Relaxed surfaces of Sr4Re6O19 (P-3m1)

Miller indices refer to the conventional cell with roughly a = 7.3 Å, c = 17.8 Å. A slab's termination, or an adsorbate's site, needn't be the most stable one. Unless it was free, the lattice is the bulk crystal's, which may come from another functional.

A (0001) slab (38 O, 12 Re and 8 Sr atoms, net moment 14 μB), relaxed in r2SCAN with the first 27 atoms held:
58
Lattice="7.344 0 0 -3.672 6.3601 0 0 0 32.0153" pbc="T T F"
O 2.187 1.263 12.606
O 5.157 1.263 12.606
O 3.672 3.835 12.606
O 0 4.24 12.784
Re 3.672 2.12 13.604
Sr 0 2.157 13.64
Sr -1.804 5.282 13.64
Sr 1.804 5.282 13.64
O 3.672 0.464 14.701
O 2.238 2.948 14.701
O 5.106 2.948 14.701
O 0 2.638 16.193
O -1.387 5.041 16.193
O 1.387 5.041 16.193
Re 3.672 0 16.596
Re -1.836 3.18 16.596
Re 1.836 3.18 16.596
O 2.285 1.319 16.998
O 5.059 1.319 16.998
O 3.672 3.722 16.998
O -1.434 3.412 18.491
O 1.434 3.412 18.491
O 0 5.896 18.491
Sr 1.868 1.078 19.552
Sr 5.476 1.078 19.552
Re 0 4.24 19.588
Sr 3.672 4.203 19.552
O 1.546 0.893 8.637
O 5.797 0.893 8.636
O 3.672 4.575 8.637
Re -0.001 0.001 8.966
O 3.671 0.513 10.345
O 2.279 2.924 10.346
O 5.064 2.924 10.345
Sr -0.001 4.24 10.468
Re 1.817 1.05 10.637
Re 5.526 1.05 10.637
Re 3.671 4.261 10.637
O 0 1.742 11.161
O -2.164 5.49 11.16
O 2.164 5.49 11.161
O 3.677 2.117 20.398
O 0.001 2.532 20.591
O -1.492 5.102 20.582
O 1.48 5.093 20.591
O 1.436 0.816 22.117
O 5.943 0.809 22.1
O 3.684 4.709 22.117
Re 0.032 2.088 22.623
Re -1.822 5.292 22.627
Re 1.88 5.288 22.623
Sr 3.709 2.099 22.728
O -1.34 3.448 22.729
O 1.49 3.38 22.702
O 0.016 5.797 22.729
O -0.014 1.719 24.269
O -2.219 5.521 24.252
O 2.176 5.513 24.269

A (10-10) slab (76 O, 24 Re and 16 Sr atoms, net moment 20 μB), relaxed in r2SCAN:
116
Lattice="7.344 0 0 0 17.7919 0 0 0 28.1201" pbc="T T F"
O 6.319 6.416 7.566
O 1.584 6.769 7.788
O 1.273 2.612 7.954
O 5.597 2.959 7.991
Sr 4.087 5.385 8.063
O 0.388 13.091 8.619
Re 0.019 6.068 8.936
O 3.918 13.204 8.863
Sr 0.541 15.304 9.028
O 3.541 16.513 9.075
Re 1.958 7.813 9.245
O 3.5 3.455 9.349
O 1.204 4.758 9.421
O 6.267 9.504 9.519
Sr 5.968 12.021 9.547
Re 1.745 2.782 9.581
Re 3.988 14.867 9.646
Re 5.467 2.861 9.707
O 5.895 4.911 9.669
O 1.646 9.577 9.65
Sr 1.954 12.022 9.785
O 5.794 14.671 9.945
O 2.241 1.068 9.968
O 4.914 1.129 9.981
O 3.324 6.981 10.028
O 7.238 2.448 10.264
O 2.311 14.382 10.385
O 6.897 7.011 10.493
Re 0.011 8.968 10.809
Re 3.598 17.766 10.84
O 0.134 10.895 11.339
O 4.929 3.385 11.53
O 2.047 3.386 11.575
O 4.96 16.634 11.588
O 0.031 15.207 11.699
O 2.314 16.628 11.725
Sr 1.727 5.896 11.909
Sr 5.25 5.957 11.893
Re 5.504 14.89 11.99
O 5.84 12.917 12.084
O 1.29 8.588 12.225
O 6.011 8.653 12.156
O 3.546 1.182 12.275
O 1.47 12.975 12.339
Re 1.815 14.925 12.27
Sr 7.268 2.788 12.832
O 3.66 14.444 12.766
Re 3.503 2.929 12.866
O 7.176 5.121 12.893
Re 7.304 11.901 13.027
Sr 3.634 11.876 13.122
O 3.525 4.846 13.373
O 3.639 9.296 13.5
O 1.36 10.784 13.913
O 5.877 10.813 13.88
O 5.861 15.134 13.879
Re 5.494 8.905 14.046
O 5.021 2.578 14.057
Re 1.822 8.887 14.074
O 1.349 15.214 14.063
O 2.189 2.658 14.241
O 2.205 6.979 14.24
O 5.032 7.008 14.207
O 7.311 8.495 14.621
O 7.197 12.946 14.747
Sr 7.306 5.916 14.998
Re 3.632 5.891 15.093
O 3.504 12.671 15.227
Re 7.175 14.863 15.254
Sr 3.596 15.004 15.288
O 7.332 3.348 15.354
O 5.142 4.817 15.781
O 7.218 16.609 15.845
Re 5.487 2.867 15.85
O 4.962 9.204 15.895
O 2.168 4.875 16.037
O 2.339 9.139 15.964
Re 1.832 2.902 16.13
Sr 1.578 11.835 16.227
Sr 5.399 11.896 16.211
O 5.986 1.164 16.395
O 3.703 2.585 16.421
O 1.288 1.158 16.532
O 5.719 14.406 16.545
O 1.257 14.407 16.59
O 3.806 6.897 16.781
Re 7.27 0.026 17.28
Re 3.683 8.824 17.311
O 3.225 10.781 17.627
O 5.983 3.41 17.735
O 3.566 15.344 17.856
O 6.996 10.811 18.092
O 1.242 16.662 18.139
O 2.122 3.121 18.176
O 5.913 16.724 18.153
Sr 5.626 5.77 18.335
Re 1.795 14.931 18.413
Re 0.316 2.925 18.475
O 5.318 8.215 18.47
O 2.223 12.881 18.452
Re 5.417 15.01 18.539
Sr 2.296 5.771 18.573
O 2.595 8.288 18.601
O 4.876 13.034 18.7
O 7.172 14.336 18.771
Re 5.63 9.979 18.875
O 7.213 1.279 19.045
Sr 4.213 2.488 19.092
Re 3.691 11.724 19.184
O 0.246 4.588 19.257
O 4.06 4.701 19.501
Sr 0.415 12.407 20.057
O 1.925 14.833 20.129
O 4.945 15.18 20.166
O 5.256 11.023 20.332
O 2.647 11.376 20.554

A (10-12) slab (76 O, 24 Re and 16 Sr atoms, net moment 15 μB), relaxed in r2SCAN with the first 50 atoms held:
116
Lattice="7.344 0 0 0 21.8713 0 0 0 27.0622" pbc="T T F"
O 3.672 11.571 11.437
O 3.672 0.035 11.591
O 1.361 14.299 11.747
O 5.983 14.299 11.747
O 2.285 6.142 11.783
O 5.059 6.142 11.783
Sr 1.868 10.268 11.786
Sr 5.476 10.268 11.786
Re 1.83 21.163 11.775
Re 5.514 21.163 11.775
O 0 20.675 12.059
O 3.672 8.508 12.424
Sr 3.672 2.387 12.644
O 1.434 3.711 12.618
O 5.91 3.711 12.618
Re 0 2.337 12.653
Re 0 13.338 12.692
O 1.485 1.026 12.77
O 5.859 1.026 12.77
Sr 3.672 13.459 12.787
O 3.672 18.239 12.874
O 0 6.03 13.325
Re 1.836 5.387 13.531
Re 5.508 5.387 13.531
O 1.425 12.175 13.463
O 5.919 12.175 13.463
O 2.247 20.471 13.599
O 5.097 20.471 13.599
O 3.672 4.745 13.738
O 0 14.407 14.188
O 2.187 9.748 14.292
O 5.157 9.748 14.292
Sr 0 19.186 14.275
O 2.238 7.063 14.444
O 5.106 7.063 14.444
Sr 0 8.387 14.418
Re 3.672 8.438 14.409
Re 3.672 19.308 14.37
O 0 2.266 14.638
O 3.672 11.971 15.003
Sr 1.804 0.506 15.276
Sr 5.54 0.506 15.276
O 1.387 4.632 15.279
O 5.957 4.632 15.279
Re 1.842 11.483 15.287
Re 5.502 11.483 15.287
O 2.311 18.347 15.315
O 5.033 18.347 15.315
O 0 10.739 15.471
O 0 21.075 15.626
O 0 0.001 7.702
O 1.364 2.186 8.535
O 5.98 2.186 8.535
O 3.672 9.989 8.51
O 1.381 11.33 8.636
O 5.963 11.33 8.636
O 1.507 13.898 8.738
O 5.837 13.898 8.738
Re 1.823 9.546 8.822
Re 5.521 9.546 8.822
Re 0 1.106 9.002
O 0 9.153 8.985
Sr 3.672 12.444 9.088
Sr 3.672 0.952 9.213
Re 0 12.733 9.168
O 3.672 5.771 9.56
O 2.323 8.11 9.785
O 5.021 8.11 9.785
O 0 15.927 9.85
O 1.335 0.135 10.09
O 6.009 0.135 10.09
Sr 1.846 4.191 10.082
Sr 5.498 4.191 10.082
Re 1.722 15.186 10.164
Re 5.622 15.186 10.164
O 3.672 14.558 10.348
O 3.672 2.895 10.445
O 2.35 16.897 10.531
O 4.994 16.897 10.531
O 0 2.501 10.775
Re 3.672 7.074 10.879
O 0 12.096 10.998
Re 3.672 18.197 11.008
O 2.354 19.555 10.985
O 4.99 19.555 10.985
O 3.672 20.737 15.897
O 1.317 13.089 16.048
O 6.027 13.089 16.048
Re 0 14.461 16.052
Re 0 3.509 16.3
O 3.672 8.233 16.324
O 1.311 15.756 16.46
O 6.033 15.756 16.46
O 0 7.815 16.616
O 1.348 2.521 16.827
O 5.996 2.521 16.827
O 0 18.114 16.823
Sr 1.842 6.537 16.919
Sr 5.502 6.537 16.919
O 2.323 10.599 16.941
O 5.021 10.599 16.941
Re 1.932 17.471 16.919
Re 5.412 17.471 16.919
O 3.672 16.858 17.293
O 0 4.816 17.529
Sr 0 9.776 17.833
Re 3.672 20.635 17.765
O 2.322 19.128 17.872
O 5.022 19.128 17.872
Sr 0 20.331 17.908
Re 3.672 9.601 18.033
O 2.258 21.621 18.162
O 5.085 21.621 18.162
O 2.299 8.552 18.536
O 5.045 8.552 18.536
O 3.672 10.752 19.296

A (0001) slab (76 O, 24 Re and 16 Sr atoms, net moment 29.1 μB), relaxed in r2SCAN:
116
Lattice="7.344 0 0 0 12.7201 0 0 0 33.1919" pbc="T T F"
O 1.54 0.905 8.647
O 5.804 0.905 8.647
O 0 10.924 8.651
O 3.672 4.75 8.874
O 2.213 7.158 8.9
O 5.131 7.158 8.9
Re 0 12.713 8.96
O 3.672 0.461 10.354
O 2.297 2.914 10.366
O 5.047 2.914 10.366
O 0 7 10.428
O 1.419 9.318 10.391
O 5.925 9.318 10.391
Sr 0 4.254 10.459
Re 3.672 4.252 10.484
Re 1.849 7.445 10.521
Re 5.495 7.445 10.521
Sr 3.672 10.612 10.52
Re 1.815 1.036 10.645
Re 5.529 1.036 10.645
Re 0 10.653 10.663
O 2.259 5.547 11.039
O 5.085 5.547 11.039
O 3.672 8.019 11.033
O 0 1.733 11.17
O 1.498 11.862 11.224
O 5.846 11.862 11.224
O 2.21 1.275 12.598
O 5.134 1.275 12.598
O 3.672 3.833 12.591
O 1.485 7.627 12.591
O 5.859 7.627 12.591
O 0 10.183 12.621
O 0 4.267 12.788
O 3.672 10.578 12.871
Sr 0 2.182 13.647
Re 3.672 2.151 13.59
Sr 1.818 5.292 13.605
Sr 5.526 5.292 13.605
Re 0 8.458 13.591
Sr 3.672 8.491 13.643
Sr 1.872 11.637 13.689
Sr 5.472 11.637 13.689
O 3.672 0.497 14.721
O 2.244 2.948 14.698
O 5.1 2.948 14.698
O 0 6.825 14.697
O 1.417 9.291 14.717
O 5.927 9.291 14.717
O 0 2.64 16.192
O 1.386 5.039 16.179
O 5.958 5.039 16.179
O 3.672 9.006 16.198
O 2.296 11.396 16.212
O 5.048 11.396 16.212
Re 3.672 0.013 16.606
Re 1.836 3.18 16.596
Re 5.508 3.18 16.596
Re 0 6.347 16.586
Re 1.836 9.54 16.596
Re 5.508 9.54 16.596
O 2.286 1.321 17.013
O 5.058 1.321 17.013
O 3.672 3.72 17
O 1.376 7.685 16.979
O 5.968 7.685 16.979
O 0 10.074 16.994
O 1.428 3.412 18.494
O 5.916 3.412 18.494
O 0 5.863 18.471
O 2.255 9.789 18.475
O 5.089 9.789 18.475
O 3.672 12.255 18.495
Sr 3.672 4.178 19.545
Sr 1.8 7.443 19.503
Sr 5.544 7.443 19.503
Sr 0 10.59 19.549
Sr 1.854 1.068 19.587
Sr 5.49 1.068 19.587
Re 0 4.21 19.601
Re 3.672 10.622 19.601
O 0 8.502 20.321
O 3.672 2.093 20.404
O 0 2.527 20.601
O 1.462 5.085 20.594
O 5.882 5.085 20.594
O 3.672 8.898 20.571
O 2.187 11.453 20.601
O 5.157 11.453 20.601
O 3.672 4.627 22.021
O 2.174 7.218 21.968
O 5.17 7.218 21.968
O 1.413 0.813 22.153
O 5.931 0.813 22.153
O 0 11.062 22.159
Re 1.857 5.324 22.546
Re 5.487 5.324 22.546
Re 3.672 8.427 22.529
Re 0 2.108 22.707
Sr 3.672 2.106 22.733
Sr 0 8.468 22.672
Re 1.823 11.635 22.671
Re 5.521 11.635 22.671
O 1.375 3.446 22.826
O 5.969 3.446 22.826
O 0 5.899 22.838
O 2.253 9.762 22.801
O 5.091 9.762 22.801
O 3.672 12.081 22.764
Re 3.672 6.367 24.232
O 0 1.611 24.318
O 1.459 11.922 24.292
O 5.885 11.922 24.292
O 2.132 5.455 24.544
O 5.212 5.455 24.544
O 3.672 8.156 24.541
